Relaxed surfaces of NaBaAsO4 (P3m1)

Miller indices refer to the conventional cell with roughly a = 5.8 Å, c = 7.5 Å. A slab's termination, or an adsorbate's site, needn't be the most stable one. Unless it was free, the lattice is the bulk crystal's, which may come from another functional.

A (11-20) slab (8 As, 8 Ba, 8 Na and 32 O atoms), relaxed in r2SCAN with the first 24 atoms held:
56
Lattice="7.4177 0 0 0 9.9758 0 0 0 27.1763" pbc="T T F"
As 2.148 1.663 12.148
O 3.82 1.663 12.148
Na 6.03 1.663 12.148
O 1.525 3.243 12.148
Ba 3.777 4.988 12.148
Na 7.369 4.988 12.148
O 5.914 6.749 12.148
Ba 1.058 8.313 12.148
O 3.59 8.313 12.148
As 5.27 8.313 12.148
O 1.525 0.873 13.517
O 5.914 9.095 13.503
O 5.914 4.108 13.673
O 1.525 5.86 13.66
Ba 3.777 0 15.028
Na 7.369 0 15.028
O 5.914 1.761 15.028
Ba 1.058 3.325 15.028
O 3.59 3.325 15.028
As 5.27 3.325 15.028
As 2.148 6.651 15.028
O 3.82 6.651 15.028
Na 6.03 6.651 15.028
O 1.525 8.231 15.028
O 5.973 4.089 8.047
O 1.171 6.024 7.978
Na 5.744 6.26 8.216
O 3.72 7.132 8.823
O 5.834 1.518 8.976
As 2.072 6.876 9.108
O 3.572 3.03 9.243
As 5.265 3.103 9.204
Ba 1.058 3.701 9.2
Na 7.345 0.013 9.379
O 1.439 8.424 9.403
Ba 3.718 9.95 9.554
O 1.821 5.978 10.57
O 5.904 3.653 10.698
O 1.516 0.88 10.777
O 5.876 9.17 10.819
O 5.876 4.182 16.357
O 1.516 5.868 16.399
O 5.904 8.641 16.479
O 1.821 0.99 16.607
Ba 3.718 4.962 17.622
O 1.439 3.436 17.774
Na 7.345 5.001 17.797
O 3.572 8.018 17.934
As 5.265 8.091 17.972
Ba 1.058 8.689 17.976
As 2.072 1.888 18.069
O 5.834 6.506 18.201
O 3.72 2.144 18.354
Na 5.744 1.272 18.961
O 5.973 9.077 19.13
O 1.171 1.037 19.199

A (0001) slab (4 As, 4 Ba, 4 Na and 16 O atoms), relaxed in r2SCAN with the first 11 atoms held:
28
Lattice="5.7595 0 0 -2.8798 4.9879 0 0 0 29.5291" pbc="T T F"
As 2.88 1.663 12.112
O 1.525 0.88 12.757
O 4.235 0.88 12.757
O 2.88 3.227 12.757
Na 0 3.325 12.873
Na 0 0 14.211
Ba 2.88 1.663 15.318
O 0 1.745 15.785
O -1.369 4.115 15.785
O 1.369 4.115 15.785
As 0 3.325 16.408
Ba 2.88 1.663 7.968
O 0 1.739 8.409
O -1.373 4.118 8.409
O 1.373 4.118 8.409
As 0 3.325 9.011
O 2.88 1.663 10.435
Ba 0 0 10.532
O 0 3.325 10.694
Ba 0 0 17.986
O 2.88 1.663 17.97
O 0 3.325 18.076
As 2.88 1.663 19.658
O 1.51 0.872 20.246
O 4.249 0.872 20.246
O 2.88 3.244 20.246
Na 0 3.325 20.173
Na 0 0 21.438

A (10-10) slab (12 As, 12 Ba, 12 Na and 48 O atoms), relaxed in r2SCAN with the first 32 atoms held:
84
Lattice="7.4177 0 0 0 11.5191 0 0 0 30.7637" pbc="T T F"
Ba 3.777 2.88 12.888
Na 7.369 2.88 12.888
Ba 3.777 8.639 12.888
Na 7.369 8.639 12.888
O 1.525 1.369 13.76
O 1.525 4.391 13.76
O 1.525 7.128 13.76
O 1.525 10.151 13.76
As 2.148 0 14.551
O 3.82 0 14.551
Na 6.03 0 14.551
O 5.914 2.88 14.649
As 2.148 5.76 14.551
O 3.82 5.76 14.551
Na 6.03 5.76 14.551
O 5.914 8.639 14.649
O 1.525 0 16.131
O 1.525 5.76 16.131
Ba 1.058 2.88 16.213
O 3.59 2.88 16.213
As 5.27 2.88 16.213
Ba 1.058 8.639 16.213
O 3.59 8.639 16.213
As 5.27 8.639 16.213
O 5.914 1.525 16.995
O 5.914 4.235 16.995
O 5.914 7.284 16.995
O 5.914 9.994 16.995
Ba 3.777 0 17.876
Na 7.369 0 17.876
Ba 3.777 5.76 17.876
Na 7.369 5.76 17.876
Na 0.084 5.883 8.026
Ba 3.443 0.077 8.323
O 1.106 4.163 8.834
O 1.548 7.294 8.784
O 1.305 1.404 8.94
O 1.328 10.091 8.854
O 3.628 2.748 9.08
O 3.769 9.048 9.236
As 1.981 2.872 9.452
As 2.12 8.714 9.452
Na 5.898 2.808 9.62
O 5.709 0.363 9.696
O 6.058 6.233 9.731
Na 5.922 8.584 9.697
Ba 1.231 5.805 11.102
O 1.711 8.658 11.123
Ba 0.953 11.494 11.145
O 1.741 2.947 11.15
As 5.389 5.784 11.22
O 3.525 0.024 11.341
As 5.204 11.493 11.259
O 3.742 6.051 11.398
O 5.799 4.157 11.54
O 5.844 9.966 11.669
O 5.927 1.075 12.328
O 6.186 6.74 12.379
O 1.031 4.069 18.942
O 1.502 7.224 18.872
O 1.532 9.962 18.867
O 1.702 1.383 18.983
Na 6.144 8.428 19.189
Na 5.871 2.948 19.356
O 3.617 3.38 19.357
O 3.885 8.603 19.417
As 2.218 8.587 19.589
As 2.045 2.91 19.673
O 5.858 6.067 19.717
O 5.692 0.63 19.762
O 6.267 9.825 21.081
Ba 1.091 5.748 21.164
Ba 1.382 11.392 21.231
As 5.553 11.369 21.25
O 1.591 2.819 21.312
As 5.324 5.563 21.256
O 1.87 8.568 21.255
O 3.682 5.947 21.449
O 5.861 4.001 21.474
O 3.944 11.12 21.739
Ba 4.377 8.478 22.235
O 6.508 0.606 22.422
O 6.179 6.561 22.354
Na 7.077 2.669 22.558

A (10-11) slab (12 As, 12 Ba, 12 Na and 48 O atoms), relaxed in r2SCAN with the first 30 atoms held:
84
Lattice="9.3912 0 0 -3.5323 10.9641 0 0 0 28.2174" pbc="T T F"
Na 5.821 1.875 12.039
Na 4.054 7.357 12.039
O 1.07 0.345 12.69
O 3.736 1.204 12.688
Na 2.997 3.991 12.672
O -0.696 5.827 12.69
O 1.97 6.686 12.688
Na 1.231 9.473 12.672
O 7.063 0.688 13.641
As 2.397 0.772 13.627
O 6.137 3.565 13.641
O 5.297 6.17 13.641
As 0.63 6.254 13.627
O 4.37 9.047 13.641
Ba -0.549 2.849 14.174
Ba -2.315 8.331 14.174
O 2.074 2.092 14.636
As 5.79 4.891 14.645
O 1.139 4.995 14.636
O 0.308 7.574 14.636
As 4.023 10.373 14.645
O -0.627 10.477 14.636
Ba 4.928 1.588 15.416
Ba 3.162 7.07 15.416
O 4.458 4.462 15.608
O 7.11 5.316 15.578
O 2.692 9.944 15.608
O 5.344 10.798 15.578
Na 2.288 3.763 16.178
Na 0.522 9.245 16.178
Na 5.831 10.934 8.105
O 1.3 9.055 8.593
O 2.913 3.545 8.738
O 5.603 4.536 8.733
O 4.063 9.75 8.729
Na 5.1 7.477 8.856
Na 6.688 2.509 8.965
As 2.498 9.851 9.424
O 0.115 1.739 9.473
As 4.11 4.4 9.519
O -1.728 7.297 9.492
O -0.447 4.489 9.747
O -2.247 10.047 9.696
O 5.717 0.543 9.773
O 3.691 5.998 9.996
Ba 1.006 6.773 9.996
Ba 2.883 1.268 10.104
As -0.07 3.058 10.532
As -1.878 8.618 10.526
O 4.499 3.539 10.966
O 2.707 9.098 10.956
Ba 6.746 5.258 11.135
Ba 4.913 10.721 11.269
O 7.92 2.648 11.449
O 6.15 8.23 11.497
O -0.544 8.786 11.536
O 1.227 3.151 11.601
Na 1.478 0.338 16.554
Na -0.338 5.717 16.697
O 5.299 7.647 16.811
O 7.023 2.155 16.957
O 0.447 2.63 17.044
O -1.591 8.909 17.02
O 3.727 0.363 17.501
O 1.968 5.526 17.602
As 8.357 2.642 17.878
As 6.461 8.28 17.855
O 1.935 8.227 18.035
Ba 5.655 4.978 18.143
Ba 3.511 10.464 18.126
O -1.172 4.225 18.459
O 3.951 2.843 18.713
As 2.272 6.72 18.798
O 5.85 9.525 18.828
O -2.239 7.103 18.859
As 3.836 1.167 19.005
O 8.53 1.625 19.219
O 3.812 6.502 19.376
Ba 1.429 3.674 19.525
Ba -0.227 8.816 19.492
O 5.058 0.327 19.805
O 2.382 0.978 19.872
O 1.079 6.525 19.985
Na 0.414 0.183 20.177
